Relaxed structures from a DFT study of an O vacancy holding one H in amorphous Ga-Zn oxide (Ga:Zn = 1:2)

They can include metastable forms and reference structures, such as a clean host or a free molecule. Learned potentials proposed many of the starting structures, and made any amorphous part.

A periodic cell (Ga24HO83Zn48, charge +1), relaxed in r2SCAN:
156
Lattice="12.6194 0 0 0 12.6194 0 0 0 12.6194" pbc="T T T"
O 3.067 0.049 0.048
O 3.001 3.267 0.235
O 8.64 12.123 0.164
Ga 10.094 0.587 0.284
Zn 1.882 1.644 0.359
Zn 3.512 7.657 0.36
O 6.796 9.471 0.448
Zn 11.85 10.357 0.364
Ga 2.49 10.781 0.368
O 1.734 8.714 0.464
Zn 7.71 7.729 0.904
Zn 4.764 0.509 0.991
O 12.079 3.732 1.039
Zn 8.46 10.439 1.045
O 2.27 6.191 1.149
O 9.511 8.61 1.12
Ga 6.036 3.665 1.445
Ga 5.241 9.776 1.401
Ga 3.116 4.64 1.47
O 11.83 7.15 1.58
Ga 1.102 7.492 1.771
O 10.508 1.407 1.879
O 4.87 5.043 1.91
O 5.33 2.059 1.961
Ga 12.236 2.16 2.05
O 4.496 8.239 2.131
Zn 11.506 5.216 2.178
O 11.932 9.902 2.177
O 2.127 11.15 2.15
O 5.204 11.463 2.181
H 2.338 2.742 2.544
O 7.498 3.858 2.518
Ga 10.79 8.525 2.511
Zn 1.499 0.459 2.584
O 7.373 6.989 2.695
O 8.079 10.4 2.943
O 2.694 3.531 2.996
O 7.988 0.751 3.124
Zn 5.391 6.537 3.101
Zn 6.835 11.909 3.225
Ga 8.056 5.372 3.403
O 9.876 5.351 3.351
Zn 0.677 10.577 3.359
O 3.256 0.747 3.568
Ga 9.736 1.119 3.597
Zn 4.362 2.287 3.594
O 1.575 7.754 3.554
Zn 3.722 11.477 3.579
Zn 8.031 8.562 3.707
Zn 7.392 2.416 3.827
O 12.006 2.647 3.796
O 0.073 5.368 3.752
Zn 3.473 8.358 3.883
Zn 1 3.778 4.196
O 10.047 8.748 4.174
O 10.567 12.26 4.197
Zn 9.438 10.793 4.312
O 0.894 12.405 4.339
Zn 10.656 3.931 4.416
O 9.204 2.526 4.806
O 6.804 5.388 4.809
O 6.537 8.792 4.849
O 3.347 10.061 4.815
Ga 0.81 6.615 4.872
O 4.436 6.946 4.853
O 5.77 2.249 5.004
O 5.855 11.819 5.027
O 0.392 9.822 5.071
Zn 2.169 0.907 5.277
Zn 11.949 12.272 5.504
O 1.645 2.723 5.636
Zn 6.243 7.088 5.722
Zn 11.386 9.027 5.719
Ga 6.614 10.306 5.821
O 1.963 5.622 5.933
Ga 5.421 0.688 6.007
Zn 6.114 3.977 6.009
Ga 1.945 9.883 5.976
O 8.407 10.722 5.966
O 12.214 7.307 6.162
O 11.1 4.036 6.35
O 3.656 0.72 6.572
Zn 12.534 2.735 6.642
Zn 3.431 6.765 6.553
Zn 9.325 3.225 6.781
Zn 2.59 3.963 6.77
O 11.082 10.714 6.755
O 12.126 0.913 6.929
Zn 11.298 5.815 7.062
O 2.224 8.364 7.081
O 4.488 3.687 7.195
O 7.609 4.038 7.271
O 7.207 7.161 7.413
Ga 9.385 10.673 7.52
O 1.732 10.919 7.527
O 6.176 9.967 7.565
O 6.063 0.704 7.792
Zn 2.935 12.291 8.035
Ga 0.696 7.802 8.089
Ga 7.895 5.618 8.168
Zn 12.474 10.922 8.196
Zn 10.855 0.645 8.296
Zn 4.356 2.047 8.292
O 1.119 3.25 8.26
O 9.741 5.754 8.311
O 4.115 6.41 8.295
Zn 7.887 0.874 8.434
O 9.579 2.184 8.467
O 0.032 6.146 8.528
Ga 7.225 8.706 8.466
O 9.265 12.186 8.513
O 9.022 9.206 8.61
Zn 5.072 4.826 8.725
O 12.117 9.061 8.663
Zn 5.75 11.476 8.7
Zn 2.85 9.621 8.816
Zn 1.113 1.614 9.32
O 3.005 1.086 9.387
Ga 0.736 4.681 9.364
O 3.919 11.111 9.377
O 12.474 12.527 9.409
O 6.707 5.49 9.682
O 1.88 8.236 9.731
Zn 10.564 8.6 9.738
Zn 3.122 6.736 9.917
O 4.814 3.184 9.968
Ga 10.439 5.409 9.997
O 6.286 8.467 10.019
O 7.604 1.645 10.33
Ga 9.271 2.502 10.26
O 11.852 4.268 10.344
O 2.221 5.048 10.304
O 6.763 11.196 10.26
O 9.183 4.247 10.709
Ga 6.028 6.875 10.829
O 10.216 6.993 10.819
Zn 3.8 12.548 10.828
Ga 6.018 2.331 11.073
Zn 3.311 3.755 11.069
Zn 0.884 8.979 11.196
Ga 0.162 12.453 11.223
Zn 5.824 9.899 11.264
O 0.731 1.644 11.358
Zn 7.377 12.493 11.422
O 10.365 1.802 11.535
O 4.316 6.813 11.453
O 11.608 9.156 11.528
Zn 7.685 4.883 11.565
O 1.246 10.963 11.588
O 5.479 0.702 11.731
Zn 11.895 3.066 11.857
O 7.17 6.539 12.219
O 6.508 3.565 12.309
Zn 10.788 7.657 12.476
O 4.151 9.973 12.487
O 11.584 12.175 12.564

A periodic cell (Ga24HO83Zn48, charge +1), relaxed in HSE06:
156
Lattice="12.6194 0 0 0 12.6194 0 0 0 12.6194" pbc="T T T"
O 3.061 0.057 0.042
O 3.001 3.279 0.234
O 8.628 12.128 0.166
Ga 10.078 0.59 0.279
Zn 1.88 1.66 0.339
Zn 11.905 10.374 0.341
Zn 3.514 7.64 0.367
Ga 2.498 10.802 0.373
O 1.743 8.695 0.468
O 6.788 9.467 0.457
Zn 7.704 7.724 0.906
Zn 4.766 0.504 0.987
O 12.054 3.739 1.034
Zn 8.456 10.438 1.042
O 2.27 6.177 1.148
O 9.508 8.608 1.118
Ga 6.028 3.662 1.449
Ga 5.231 9.778 1.398
Ga 3.116 4.634 1.479
O 11.834 7.158 1.584
Ga 1.107 7.477 1.768
O 10.498 1.405 1.872
O 4.866 5.037 1.918
O 5.315 2.063 1.956
Ga 12.215 2.173 2.037
O 4.5 8.241 2.126
Zn 11.501 5.227 2.19
O 11.93 9.918 2.157
O 2.122 11.15 2.151
O 5.199 11.458 2.183
H 2.337 2.739 2.543
O 7.486 3.857 2.519
Ga 10.799 8.543 2.492
Zn 1.49 0.448 2.606
O 7.38 6.982 2.696
O 8.085 10.402 2.941
O 2.689 3.525 2.994
O 7.976 0.749 3.112
Zn 5.395 6.532 3.11
Zn 6.833 11.897 3.236
O 9.867 5.325 3.354
Ga 8.055 5.365 3.401
Zn 0.661 10.578 3.361
O 1.585 7.726 3.546
O 3.247 0.745 3.584
Ga 9.718 1.114 3.582
Zn 4.363 2.273 3.593
Zn 3.705 11.473 3.567
Zn 8.045 8.563 3.699
Zn 7.392 2.409 3.823
O 12.009 2.647 3.781
O 0.07 5.364 3.76
Zn 3.474 8.35 3.879
Zn 0.997 3.768 4.187
O 10.061 8.752 4.155
O 10.557 12.269 4.189
Zn 9.445 10.79 4.31
Zn 10.652 3.911 4.423
O 0.893 12.389 4.364
O 9.2 2.51 4.801
O 6.808 5.381 4.806
O 3.342 10.056 4.807
Ga 0.81 6.611 4.87
O 4.455 6.958 4.861
O 6.573 8.789 4.862
O 5.773 2.237 5.005
O 5.877 11.814 5.045
O 0.408 9.776 5.052
Zn 2.166 0.917 5.285
Zn 11.927 12.313 5.502
O 1.631 2.73 5.646
Zn 6.271 7.087 5.718
Zn 11.396 9.019 5.712
Ga 6.638 10.302 5.827
O 1.976 5.631 5.925
Ga 5.426 0.68 6.011
Zn 6.117 3.965 6.009
Ga 1.944 9.881 5.964
O 8.424 10.719 5.967
O 12.212 7.295 6.154
O 11.091 4.037 6.354
O 3.666 0.716 6.571
Zn 3.432 6.777 6.553
Zn 12.533 2.745 6.668
O 11.091 10.715 6.746
Zn 9.325 3.221 6.786
Zn 2.586 3.972 6.764
O 12.1 0.929 6.94
Zn 11.293 5.816 7.067
O 2.222 8.372 7.084
O 4.484 3.683 7.196
O 7.61 4.043 7.267
O 7.221 7.155 7.422
Ga 9.4 10.673 7.515
O 1.737 10.923 7.506
O 6.201 9.959 7.565
O 6.064 0.693 7.792
Zn 2.948 12.285 8.028
Ga 0.699 7.805 8.09
Ga 7.897 5.613 8.172
Zn 12.485 10.921 8.182
Zn 10.847 0.643 8.317
Zn 4.36 2.044 8.293
O 1.113 3.259 8.28
O 9.738 5.745 8.32
O 4.115 6.407 8.295
Zn 7.885 0.869 8.445
O 9.564 2.18 8.478
O 0.045 6.149 8.515
Ga 7.247 8.7 8.463
O 9.262 12.179 8.507
O 12.121 9.061 8.649
O 9.034 9.211 8.605
Zn 5.07 4.823 8.721
Zn 5.752 11.453 8.703
Zn 2.849 9.618 8.788
Zn 1.121 1.62 9.332
O 3.004 1.08 9.382
Ga 0.731 4.695 9.373
O 3.915 11.107 9.366
O 12.478 12.522 9.411
O 6.707 5.487 9.678
O 1.884 8.245 9.727
Zn 10.577 8.607 9.742
Zn 3.125 6.743 9.914
O 4.807 3.186 9.976
Ga 10.428 5.415 10.005
O 6.314 8.462 10.017
O 7.593 1.656 10.334
Ga 9.255 2.51 10.263
O 2.213 5.063 10.309
O 6.749 11.208 10.275
O 11.849 4.292 10.351
O 9.18 4.25 10.718
Ga 6.039 6.874 10.818
O 10.224 6.998 10.817
Zn 3.808 12.551 10.822
Ga 6.01 2.339 11.077
Zn 3.313 3.786 11.075
Zn 0.905 8.962 11.214
Ga 0.144 12.463 11.222
Zn 5.854 9.881 11.273
O 0.714 1.646 11.356
O 4.33 6.833 11.443
Zn 7.37 12.508 11.424
O 10.343 1.812 11.538
O 11.626 9.146 11.527
Zn 7.68 4.877 11.578
O 1.206 10.966 11.645
O 5.474 0.714 11.732
Zn 11.87 3.079 11.853
O 7.183 6.546 12.203
O 6.5 3.565 12.315
Zn 10.786 7.671 12.473
O 4.149 9.995 12.491
O 11.55 12.178 12.537

A periodic cell (Ga24HO83Zn48, charge +1), relaxed in r2SCAN:
156
Lattice="12.6194 0 0 0 12.6194 0 0 0 12.6194" pbc="T T T"
O 3.064 0.131 0.087
O 3.106 3.226 0.236
O 8.719 12.107 0.159
Ga 10.183 0.568 0.296
Ga 2.53 10.914 0.315
Zn 1.841 1.751 0.42
Zn 3.43 7.533 0.428
O 6.738 9.47 0.446
Zn 11.694 10.328 0.46
O 1.606 8.436 0.568
O 11.989 3.762 0.945
Zn 7.638 7.725 0.933
Zn 4.77 0.548 1.049
Zn 8.43 10.422 1.019
O 9.439 8.61 1.082
O 2.368 6.037 1.225
Ga 5.178 9.75 1.402
Ga 6.13 3.635 1.468
O 11.68 7.089 1.53
Ga 3.215 4.487 1.613
O 4.997 5.047 1.824
O 10.614 1.364 1.911
Ga 1.016 7.09 1.892
O 5.442 2.03 2.039
Ga 12.332 2.233 1.964
O 1.951 11.104 2.05
O 4.481 8.211 2.147
Zn 11.414 5.156 2.173
O 5.17 11.432 2.201
O 11.792 9.873 2.256
Zn 1.586 0.376 2.509
Ga 10.689 8.443 2.494
O 7.589 3.832 2.553
O 7.389 6.964 2.714
O 8.038 10.377 2.921
O 8 0.719 3.067
Zn 5.385 6.434 3.138
O 2.896 3.601 3.158
Zn 0.87 9.97 3.191
Zn 6.839 11.895 3.168
O 0.4 5.634 3.301
Ga 8.081 5.36 3.443
Zn 4.252 2.325 3.54
O 9.911 5.32 3.451
O 1.49 8.004 3.544
O 3.29 0.624 3.591
Ga 9.732 1.046 3.576
O 12.186 2.855 3.698
Zn 7.966 8.556 3.73
Zn 7.368 2.355 3.81
Zn 3.504 8.375 3.883
Zn 3.983 11.485 3.857
Zn 1.257 3.971 4.08
H 0.169 1.28 4.244
O 9.966 8.738 4.158
O 0.67 0.428 4.284
Zn 9.433 10.752 4.258
O 10.55 12.228 4.263
Zn 10.649 3.812 4.428
O 9.229 2.45 4.794
O 6.753 5.4 4.79
Ga 0.766 6.701 4.814
O 4.385 6.925 4.847
O 6.451 8.806 4.849
O 3.297 10.038 4.885
O 5.765 2.228 4.995
O 5.812 11.814 5.012
O 0.4 10.241 5.087
Zn 2.287 1.083 5.252
Zn 11.996 12.051 5.516
O 1.613 2.805 5.635
Zn 11.423 9.066 5.641
O 1.869 5.541 5.736
Zn 6.172 7.096 5.731
O 11.931 7.237 5.794
Ga 6.602 10.309 5.828
O 8.389 10.713 5.934
Ga 5.431 0.71 6.021
Zn 6.097 3.958 5.978
Ga 1.92 9.88 6.093
O 11.104 4.021 6.346
Zn 3.284 6.722 6.478
O 3.657 0.642 6.554
Zn 12.542 2.711 6.624
Zn 9.33 3.24 6.796
Zn 2.579 3.986 6.775
O 1.882 8.173 6.812
O 11.057 10.627 6.79
O 12.119 0.863 6.855
Zn 11.266 5.861 6.977
O 4.48 3.689 7.192
O 7.604 4.052 7.233
O 7.154 7.178 7.405
Ga 9.344 10.649 7.502
O 6.179 10.023 7.582
O 1.767 10.819 7.72
O 6.056 0.721 7.804
Ga 7.872 5.633 8.136
Zn 2.966 12.278 8.051
Zn 10.849 0.643 8.218
O 1.118 3.285 8.247
O 3.969 6.365 8.219
Zn 12.432 10.92 8.234
Zn 4.374 2.096 8.33
O 9.723 5.765 8.257
Ga 0.771 7.884 8.28
Zn 7.889 0.87 8.434
O 0.061 6.196 8.41
O 9.58 2.175 8.463
Ga 7.178 8.716 8.472
O 9.265 12.181 8.469
O 8.973 9.205 8.62
Zn 5.041 4.863 8.708
O 12.089 9.069 8.713
Zn 5.769 11.497 8.76
O 2.997 1.149 9.346
Zn 1.112 1.672 9.33
Ga 0.732 4.74 9.312
O 12.478 12.536 9.388
O 3.967 11.283 9.549
Zn 2.53 10.078 9.627
O 6.676 5.52 9.652
Zn 10.518 8.618 9.739
O 1.866 8.301 9.841
Ga 10.416 5.407 9.939
Zn 3.151 6.796 9.9
O 4.809 3.242 10.012
O 6.208 8.489 10.005
O 7.598 1.645 10.321
Ga 9.273 2.482 10.261
O 11.849 4.293 10.276
O 2.181 5.131 10.307
O 6.799 11.214 10.31
O 9.176 4.24 10.659
Ga 6.017 6.895 10.835
O 10.218 6.989 10.772
Zn 3.83 0.155 10.869
Ga 6.036 2.382 11.089
Zn 3.297 3.897 11.127
Ga 0.223 12.417 11.185
O 0.749 1.629 11.338
Zn 5.804 9.926 11.274
O 1.434 10.918 11.367
O 10.377 1.779 11.529
O 4.304 6.818 11.457
Zn 0.808 8.78 11.466
Zn 7.405 12.529 11.463
Zn 7.712 4.909 11.553
O 11.554 9.18 11.568
O 5.509 0.763 11.791
Zn 11.896 3.069 11.779
O 7.225 6.583 12.161
O 6.636 3.543 12.338
Zn 10.718 7.624 12.458
O 4.092 9.974 12.489
O 11.68 12.134 12.551

A periodic cell (Ga24HO83Zn48, charge +1), relaxed in HSE06:
156
Lattice="12.6194 0 0 0 12.6194 0 0 0 12.6194" pbc="T T T"
O 3.064 0.15 0.084
O 3.105 3.246 0.233
O 8.721 12.102 0.155
Ga 10.178 0.567 0.29
Ga 2.538 10.944 0.303
Zn 1.84 1.773 0.401
Zn 3.428 7.508 0.438
O 6.729 9.466 0.458
Zn 11.721 10.342 0.456
O 1.602 8.4 0.563
O 11.969 3.755 0.947
Zn 7.633 7.719 0.931
Zn 4.781 0.541 1.042
Zn 8.424 10.417 1.018
O 9.436 8.606 1.082
O 2.367 6.023 1.245
Ga 5.163 9.753 1.397
Ga 6.126 3.635 1.469
O 11.679 7.086 1.537
Ga 3.218 4.48 1.623
O 4.995 5.04 1.837
O 10.602 1.356 1.905
Ga 1.013 7.081 1.892
O 5.434 2.033 2.028
Ga 12.312 2.229 1.961
O 1.931 11.098 2.024
O 4.478 8.216 2.142
Zn 11.408 5.157 2.176
O 11.796 9.865 2.246
O 5.17 11.427 2.205
Zn 1.584 0.356 2.52
Ga 10.691 8.446 2.484
O 7.578 3.832 2.554
O 7.395 6.958 2.714
O 8.044 10.373 2.92
O 7.992 0.71 3.063
O 2.901 3.592 3.162
Zn 5.39 6.425 3.153
Zn 0.87 9.958 3.186
Zn 6.841 11.879 3.18
O 0.397 5.625 3.305
O 9.901 5.297 3.449
Ga 8.078 5.355 3.44
Zn 4.254 2.308 3.533
O 1.485 7.991 3.541
O 3.286 0.616 3.604
Ga 9.721 1.036 3.567
O 12.181 2.849 3.691
Zn 7.974 8.553 3.724
Zn 7.372 2.348 3.805
Zn 3.5 8.367 3.878
Zn 4.001 11.487 3.873
Zn 1.253 3.956 4.066
O 9.977 8.734 4.147
H 0.17 1.292 4.235
O 10.541 12.223 4.248
O 0.662 0.44 4.287
Zn 9.433 10.743 4.264
Zn 10.642 3.795 4.433
O 9.227 2.434 4.788
O 6.754 5.398 4.786
Ga 0.767 6.69 4.809
O 4.397 6.938 4.855
O 6.477 8.805 4.861
O 3.281 10.035 4.874
O 5.772 2.218 4.997
O 5.818 11.807 5.027
O 0.401 10.242 5.083
Zn 2.279 1.093 5.254
Zn 11.98 12.064 5.508
O 1.603 2.813 5.638
Zn 11.434 9.062 5.633
O 1.882 5.56 5.741
Zn 6.191 7.097 5.732
O 11.939 7.231 5.79
Ga 6.614 10.304 5.837
O 8.394 10.714 5.94
Ga 5.432 0.707 6.025
Zn 6.097 3.95 5.977
Ga 1.915 9.883 6.089
O 11.095 4.021 6.347
O 3.661 0.638 6.544
Zn 3.284 6.748 6.485
Zn 12.537 2.709 6.633
Zn 9.331 3.24 6.804
Zn 2.571 3.998 6.768
O 1.881 8.19 6.825
O 11.057 10.623 6.788
O 12.102 0.864 6.859
Zn 11.267 5.862 6.981
O 4.475 3.687 7.193
O 7.605 4.061 7.229
O 7.165 7.175 7.415
Ga 9.35 10.649 7.502
O 6.192 10.013 7.584
O 1.767 10.829 7.71
O 6.054 0.713 7.803
Zn 2.975 12.283 8.044
Ga 7.876 5.632 8.14
Zn 10.842 0.643 8.233
O 3.979 6.37 8.22
Zn 12.436 10.923 8.224
Zn 4.383 2.098 8.335
O 1.107 3.296 8.256
O 9.722 5.759 8.267
Ga 0.77 7.89 8.283
Zn 7.887 0.871 8.441
O 0.066 6.204 8.409
O 9.569 2.174 8.472
Ga 7.19 8.711 8.474
O 9.258 12.177 8.461
O 8.977 9.211 8.62
Zn 5.041 4.862 8.703
O 12.094 9.074 8.717
Zn 5.768 11.477 8.764
O 2.997 1.153 9.339
Zn 1.119 1.683 9.336
Ga 0.728 4.752 9.316
O 12.472 12.537 9.389
O 3.961 11.29 9.537
O 6.678 5.518 9.649
Zn 2.514 10.093 9.615
Zn 10.523 8.625 9.744
O 1.869 8.308 9.835
Ga 10.412 5.413 9.948
Zn 3.154 6.806 9.896
O 4.812 3.243 10.019
O 6.227 8.481 10.008
O 7.595 1.654 10.326
Ga 9.265 2.488 10.264
O 11.85 4.314 10.285
O 2.179 5.141 10.3
O 6.795 11.217 10.317
O 9.181 4.241 10.669
Ga 6.024 6.89 10.83
O 10.231 6.992 10.773
Zn 3.834 0.159 10.862
Ga 6.035 2.385 11.094
Zn 3.309 3.928 11.131
Ga 0.217 12.425 11.179
O 0.738 1.633 11.331
Zn 5.832 9.912 11.282
O 1.433 10.933 11.368
O 10.363 1.783 11.53
O 4.313 6.822 11.452
Zn 0.82 8.767 11.467
Zn 7.41 12.535 11.458
Zn 7.711 4.903 11.56
O 11.57 9.178 11.579
O 5.511 0.768 11.786
Zn 11.88 3.078 11.777
O 7.233 6.584 12.151
O 6.628 3.544 12.342
Zn 10.719 7.636 12.46
O 4.093 10.002 12.489
O 11.673 12.14 12.537

A periodic cell (Ga24HO83Zn48, charge +1), relaxed in r2SCAN:
156
Lattice="12.6194 0 0 0 12.6194 0 0 0 12.6194" pbc="T T T"
O 3.028 0.047 0.08
O 8.557 12.117 0.145
O 11.503 12.14 0.166
O 3.005 3.199 0.309
Zn 12.061 10.121 0.292
Ga 9.891 0.676 0.374
Zn 3.493 7.515 0.393
O 1.652 8.538 0.39
O 6.738 9.45 0.438
Ga 2.505 10.83 0.389
Zn 1.866 1.629 0.527
Zn 7.634 7.699 0.897
Zn 4.749 0.532 1.001
Zn 8.417 10.4 1.008
H 11.982 12.387 0.981
O 12.079 3.654 1.114
O 2.261 6.03 1.112
O 9.444 8.582 1.067
Ga 6.023 3.642 1.427
Ga 5.18 9.759 1.391
O 11.737 7.068 1.513
Ga 3.101 4.511 1.649
Ga 1.029 7.269 1.639
O 4.892 5.051 1.838
O 10.509 1.388 1.927
O 5.365 2.028 2.013
Ga 12.298 2.079 2.12
O 4.449 8.211 2.103
O 11.852 9.859 2.113
Zn 11.455 5.152 2.195
O 2.033 11.018 2.155
O 5.208 11.452 2.174
O 7.511 3.838 2.479
Ga 10.717 8.477 2.453
O 7.368 6.978 2.693
Zn 1.519 0.181 2.906
O 8.111 10.406 2.92
O 8.032 0.726 3.117
Zn 5.377 6.462 3.119
O 2.81 3.667 3.234
Zn 0.871 9.863 3.154
Zn 6.863 11.901 3.179
Ga 8.048 5.349 3.385
O 9.867 5.311 3.381
O 1.49 7.793 3.392
Zn 4.207 2.366 3.538
O 3.277 0.695 3.691
Ga 9.752 1.12 3.674
O 0.089 5.341 3.722
Zn 8.008 8.566 3.69
Zn 7.341 2.377 3.77
Zn 3.993 11.529 3.807
O 12.037 2.578 3.858
Zn 3.454 8.363 3.865
Zn 1.068 3.695 4.054
O 10.014 8.727 4.133
O 10.652 12.266 4.196
Zn 9.495 10.797 4.271
Zn 10.686 3.9 4.443
O 9.185 2.521 4.818
O 6.764 5.396 4.763
Ga 0.75 6.661 4.802
O 4.431 6.978 4.832
O 6.534 8.826 4.843
O 3.298 10.057 4.779
O 0.324 9.683 4.943
O 1.192 12.166 4.854
O 5.754 2.255 4.973
O 5.786 11.836 5.005
Zn 2.233 1.062 5.423
Zn 11.985 12.259 5.555
O 1.642 2.854 5.731
Zn 6.234 7.105 5.701
Zn 11.335 9.007 5.708
Ga 1.781 10.332 5.795
Ga 6.624 10.343 5.811
O 1.973 5.868 5.92
O 8.407 10.809 5.922
Ga 5.46 0.747 6.039
Zn 6.146 3.96 5.965
O 12.159 7.285 6.13
Zn 2.812 4.238 6.318
O 11.083 4.029 6.361
Zn 3.415 7.047 6.558
O 3.721 0.86 6.722
Zn 12.553 2.778 6.737
O 11.079 10.704 6.728
Zn 9.325 3.216 6.793
O 12.103 0.938 6.961
O 2.167 8.563 7.009
O 4.483 3.785 7.135
Zn 11.294 5.794 7.081
O 7.611 4.032 7.243
O 7.209 7.141 7.384
O 6.161 9.953 7.537
Ga 9.376 10.684 7.486
O 1.627 11.055 7.515
O 6.196 0.573 7.726
Ga 0.695 7.816 7.968
Zn 2.879 12.349 8.078
Ga 7.883 5.602 8.152
O 4.161 6.54 8.246
Zn 12.415 10.89 8.248
Zn 10.847 0.645 8.304
Zn 4.022 2.24 8.282
O 9.731 5.695 8.33
Zn 7.931 0.837 8.414
Ga 7.204 8.689 8.432
O 9.566 2.175 8.498
O 0.838 3.167 8.46
O 0.05 6.157 8.499
O 8.998 9.194 8.532
O 12.074 9.019 8.6
Zn 2.825 9.641 8.62
O 9.306 12.143 8.561
Zn 5.019 4.901 8.695
Zn 5.714 11.472 8.669
O 3.863 11.123 9.345
Ga 0.703 4.712 9.414
O 2.887 1.112 9.463
Zn 0.984 1.584 9.452
O 12.379 12.462 9.527
O 1.887 8.26 9.64
Zn 10.525 8.541 9.65
O 6.692 5.47 9.663
O 4.722 3.237 9.942
Zn 3.129 6.784 9.861
Ga 10.387 5.406 10.041
O 6.305 8.453 10.007
O 2.282 5.057 10.211
O 7.553 1.632 10.318
Ga 9.222 2.47 10.282
O 6.685 11.184 10.261
O 11.878 4.452 10.555
O 9.184 4.202 10.776
Ga 6.018 6.863 10.807
O 10.029 7.011 10.774
Zn 3.787 12.564 10.822
Ga 5.942 2.347 10.999
Zn 0.903 8.812 11.142
Zn 3.26 3.826 11.186
Zn 5.772 9.864 11.247
Ga 0.128 12.439 11.308
O 4.301 6.828 11.417
O 11.615 9.056 11.43
Zn 7.288 12.5 11.395
O 0.642 1.59 11.527
O 10.323 1.751 11.569
Zn 7.641 4.851 11.553
O 5.412 0.729 11.713
O 1.072 10.914 11.786
Zn 11.838 3.082 11.916
O 7.127 6.501 12.212
O 6.477 3.516 12.282
Zn 10.68 7.633 12.413
O 4.1 9.995 12.477

A periodic cell (Ga24HO83Zn48, charge +1), relaxed in HSE06:
156
Lattice="12.6194 0 0 0 12.6194 0 0 0 12.6194" pbc="T T T"
O 3.033 0.068 0.075
O 8.569 12.11 0.137
O 11.514 12.159 0.159
O 3.004 3.216 0.305
Zn 12.076 10.146 0.294
Ga 9.892 0.674 0.367
Zn 3.477 7.501 0.397
O 1.635 8.503 0.389
O 6.726 9.446 0.447
Ga 2.513 10.87 0.388
Zn 1.865 1.651 0.507
Zn 7.623 7.692 0.898
Zn 4.762 0.528 0.996
Zn 8.414 10.392 1.001
H 11.998 12.433 0.958
O 12.048 3.657 1.107
O 2.259 6.019 1.129
O 9.437 8.574 1.066
Ga 6.019 3.644 1.43
Ga 5.165 9.761 1.386
O 11.729 7.066 1.516
Ga 1.019 7.247 1.644
Ga 3.103 4.504 1.658
O 10.496 1.379 1.923
O 4.89 5.046 1.85
O 5.357 2.033 2.006
Ga 12.272 2.092 2.109
O 4.443 8.218 2.1
O 11.844 9.849 2.105
O 2.015 11.017 2.142
Zn 11.442 5.154 2.205
O 5.208 11.447 2.175
Ga 10.713 8.473 2.442
O 7.501 3.839 2.482
O 7.37 6.971 2.695
Zn 1.516 0.159 2.927
O 8.119 10.403 2.915
O 8.021 0.72 3.107
Zn 5.374 6.462 3.127
Zn 0.866 9.835 3.135
O 2.811 3.655 3.234
Zn 6.868 11.884 3.185
Ga 8.043 5.344 3.387
O 9.856 5.29 3.39
O 1.484 7.791 3.386
Zn 4.206 2.351 3.532
O 3.273 0.687 3.707
Ga 9.736 1.107 3.664
O 0.104 5.353 3.702
Zn 8.018 8.564 3.684
Zn 7.341 2.37 3.763
O 12.035 2.591 3.842
Zn 4.012 11.532 3.817
Zn 3.45 8.364 3.866
Zn 1.066 3.701 4.051
O 10.02 8.722 4.121
O 10.642 12.268 4.194
Zn 9.501 10.787 4.271
Zn 10.67 3.879 4.453
O 9.18 2.5 4.816
O 6.768 5.391 4.766
Ga 0.752 6.66 4.798
O 4.443 6.998 4.839
O 3.281 10.065 4.769
O 6.564 8.825 4.855
O 0.329 9.689 4.932
O 1.187 12.174 4.878
O 5.763 2.243 4.979
O 5.797 11.826 5.014
Zn 2.242 1.071 5.432
Zn 11.967 12.277 5.557
O 1.632 2.855 5.733
Zn 6.254 7.105 5.698
Zn 11.351 9.001 5.699
Ga 6.643 10.339 5.818
Ga 1.767 10.373 5.772
O 1.99 5.868 5.892
O 8.418 10.81 5.923
Ga 5.469 0.739 6.041
Zn 6.15 3.949 5.967
O 12.155 7.275 6.112
Zn 2.805 4.235 6.316
O 11.076 4.031 6.364
Zn 3.406 7.052 6.563
O 3.734 0.853 6.724
O 11.083 10.697 6.729
Zn 12.55 2.779 6.752
Zn 9.328 3.213 6.802
O 12.073 0.947 6.963
O 2.16 8.554 7.019
O 4.478 3.781 7.135
Zn 11.29 5.8 7.081
O 7.613 4.035 7.243
O 7.216 7.135 7.393
O 6.181 9.943 7.536
Ga 9.384 10.682 7.484
O 1.637 11.053 7.506
O 6.207 0.553 7.72
Ga 0.703 7.821 7.983
Zn 2.896 12.34 8.077
Ga 7.885 5.598 8.155
O 4.153 6.53 8.25
Zn 12.427 10.885 8.238
Zn 10.842 0.643 8.326
Zn 4.026 2.237 8.284
O 9.727 5.691 8.337
Zn 7.933 0.832 8.423
Ga 7.217 8.682 8.432
O 9.554 2.169 8.509
O 0.835 3.176 8.472
O 0.064 6.157 8.481
O 9.002 9.197 8.53
O 12.079 9.018 8.602
Zn 2.819 9.638 8.611
O 9.304 12.134 8.559
Zn 5.02 4.897 8.689
Zn 5.724 11.45 8.672
O 3.868 11.12 9.337
Ga 0.697 4.722 9.417
O 2.89 1.107 9.456
Zn 0.996 1.596 9.463
O 12.383 12.46 9.526
O 1.886 8.267 9.648
O 6.69 5.469 9.659
Zn 10.529 8.553 9.655
Zn 3.126 6.787 9.863
O 4.721 3.234 9.951
Ga 10.378 5.409 10.044
O 6.318 8.447 10.004
O 2.262 5.071 10.227
O 7.548 1.642 10.324
Ga 9.212 2.477 10.286
O 6.679 11.189 10.275
O 11.87 4.462 10.548
O 9.181 4.205 10.781
Ga 6.02 6.861 10.799
O 10.051 7.015 10.771
Zn 3.799 12.566 10.815
Ga 5.941 2.35 11.007
Zn 3.268 3.853 11.187
Zn 0.906 8.802 11.16
Zn 5.797 9.849 11.254
Ga 0.129 12.442 11.3
O 4.308 6.84 11.415
O 11.618 9.07 11.44
Zn 7.296 12.508 11.392
O 0.634 1.591 11.517
O 10.307 1.757 11.571
Zn 7.635 4.847 11.558
O 5.419 0.734 11.713
O 1.077 10.928 11.796
Zn 11.822 3.093 11.91
O 7.14 6.51 12.192
O 6.47 3.519 12.287
Zn 10.684 7.648 12.411
O 4.092 10.019 12.482
